Relaxed structures: Sc4IrBi2

Films of Sc4IrBi2 were cut with (100) or (101) faces. Each has the bulk's composition, and bare surfaces. Indices refer to the conventional cell of the ordered crystal (I4/mcm). The in-plane lattice was held at the bulk's, and all atoms relaxed.

Sc4IrBi2 (I4/mcm), relaxed in PBEsol:
{"group": "I4/mcm", "cell": {"a": 10.984, "c": 5.483}, "sites": [["Bi", "8h", 0.1408, 0.3592, 0.5], ["Ir", "4a", 0, 0, 0.25], ["Sc", "16k", 0.0813, 0.198, 0]]}

The (100) surface of Sc4IrBi2 (I4/mcm), 11.0 Å film, relaxed in r2SCAN:
28
Lattice="11.0889 0 0 0 5.5775 0 0 0 22.841" pbc="T T F"
Sc 4.498 0 6.685
Sc 6.591 2.789 6.685
Bi 1.648 0 6.898
Bi 9.441 2.789 6.898
Sc 8.041 0 7.789
Sc 3.048 2.789 7.789
Ir 5.544 1.394 8.589
Ir 5.544 4.183 8.589
Sc 3.238 0 9.51
Sc 7.851 2.789 9.51
Bi 9.557 0 10.32
Bi 1.532 2.789 10.32
Sc 6.453 0 10.686
Sc 4.635 2.789 10.686
Sc 0.909 0 12.155
Sc 10.18 2.789 12.155
Bi 4.013 0 12.521
Bi 7.076 2.789 12.521
Sc 8.783 0 13.331
Sc 2.306 2.789 13.331
Ir 0 1.394 14.252
Ir 0 4.183 14.252
Sc 2.496 0 15.052
Sc 8.592 2.789 15.052
Bi 7.192 0 15.943
Bi 3.897 2.789 15.943
Sc 10.042 0 16.156
Sc 1.046 2.789 16.156

The (100) surface of Sc4IrBi2 (I4/mcm), 11.0 Å film, relaxed in PBEsol:
28
Lattice="10.9844 0 0 0 5.4831 0 0 0 22.841" pbc="T T F"
Sc 4.422 0 6.701
Sc 6.563 2.742 6.701
Bi 1.565 0 6.992
Bi 9.42 2.742 6.992
Sc 7.954 0 7.814
Sc 3.031 2.742 7.814
Ir 5.492 1.371 8.594
Ir 5.492 4.112 8.594
Sc 3.215 0 9.546
Sc 7.769 2.742 9.546
Bi 9.509 0 10.297
Bi 1.475 2.742 10.297
Sc 6.408 0 10.701
Sc 4.577 2.742 10.701
Sc 0.916 0 12.14
Sc 10.069 2.742 12.14
Bi 4.017 0 12.544
Bi 6.967 2.742 12.544
Sc 8.707 0 13.295
Sc 2.277 2.742 13.295
Ir 0 1.371 14.247
Ir 0 4.112 14.247
Sc 2.461 0 15.027
Sc 8.523 2.742 15.027
Bi 7.057 0 15.849
Bi 3.928 2.742 15.849
Sc 9.914 0 16.14
Sc 1.07 2.742 16.14

The (101) surface of Sc4IrBi2 (I4/mcm), 12.3 Å film, relaxed in r2SCAN:
35
Lattice="8.3222 -0.0063 0 -0.9282 8.2703 0 0 0 24.4669" pbc="T T F"
Sc 6.142 6.465 6.71
Bi 2.207 3.134 6.75
Sc -0.079 1.257 7.209
Ir 0.072 7.201 7.377
Sc 2.735 6.027 7.51
Bi 5.368 0.35 7.585
Sc 0.033 4.57 8.241
Sc 2.636 0.61 8.881
Bi 5.493 4.643 9.099
Sc 7.18 7.338 9.627
Ir 1.372 6.306 9.753
Sc 2.674 3.901 9.986
Bi 0.209 1.977 10.319
Sc 3.867 6.952 10.533
Sc -0.166 4.765 11.454
Bi 4.358 1.469 11.653
Sc 1.032 7.807 12.011
Ir 2.353 5.439 12.233
Sc 4.853 4.389 12.456
Bi 6.507 6.986 12.814
Sc 1.961 2.861 13.013
Sc 3.689 7.112 13.934
Bi 7.472 2.919 14.148
Sc 0.789 5.588 14.481
Ir 3.322 4.561 14.714
Sc 4.634 2.177 14.84
Bi 2.142 0.201 15.368
Sc 5.844 5.179 15.586
Sc 1.746 3.037 16.226
Bi 5.283 7.866 16.882
Sc 2.895 5.884 16.957
Ir 4.356 3.368 17.09
Sc 6.788 2.553 17.258
Bi 0.078 5.039 17.717
Sc 3.881 1.048 17.757

The (101) surface of Sc4IrBi2 (I4/mcm), 12.3 Å film, relaxed in PBEsol:
35
Lattice="8.2368 0 0 -0.9125 8.1861 0 0 0 24.4669" pbc="T T F"
Sc 6.078 6.349 6.801
Bi 2.314 3.063 6.877
Sc -0.019 1.206 7.248
Ir 0.117 7.075 7.433
Sc 2.726 5.981 7.549
Bi 5.381 0.365 7.761
Sc 0.059 4.482 8.275
Sc 2.618 0.593 8.925
Bi 5.47 4.534 9.187
Sc 7.102 7.254 9.657
Ir 1.369 6.225 9.796
Sc 2.663 3.835 10.017
Bi 0.192 1.938 10.367
Sc 3.862 6.871 10.548
Sc -0.184 4.708 11.464
Bi 4.366 1.453 11.648
Sc 1.024 7.752 12.016
Ir 2.33 5.383 12.233
Sc 4.829 4.347 12.451
Bi 6.435 6.971 12.819
Sc 1.938 2.81 13.003
Sc 3.639 7.07 13.919
Bi 7.38 2.877 14.1
Sc 0.754 5.543 14.45
Ir 3.274 4.521 14.671
Sc 4.574 2.146 14.81
Bi 2.051 0.223 15.28
Sc 5.774 5.139 15.542
Sc 1.686 3.027 16.192
Bi 5.242 7.86 16.706
Sc 2.881 5.842 16.918
Ir 4.257 3.372 17.034
Sc 6.676 2.586 17.219
Bi 0.026 5.11 17.59
Sc 3.787 1.029 17.666
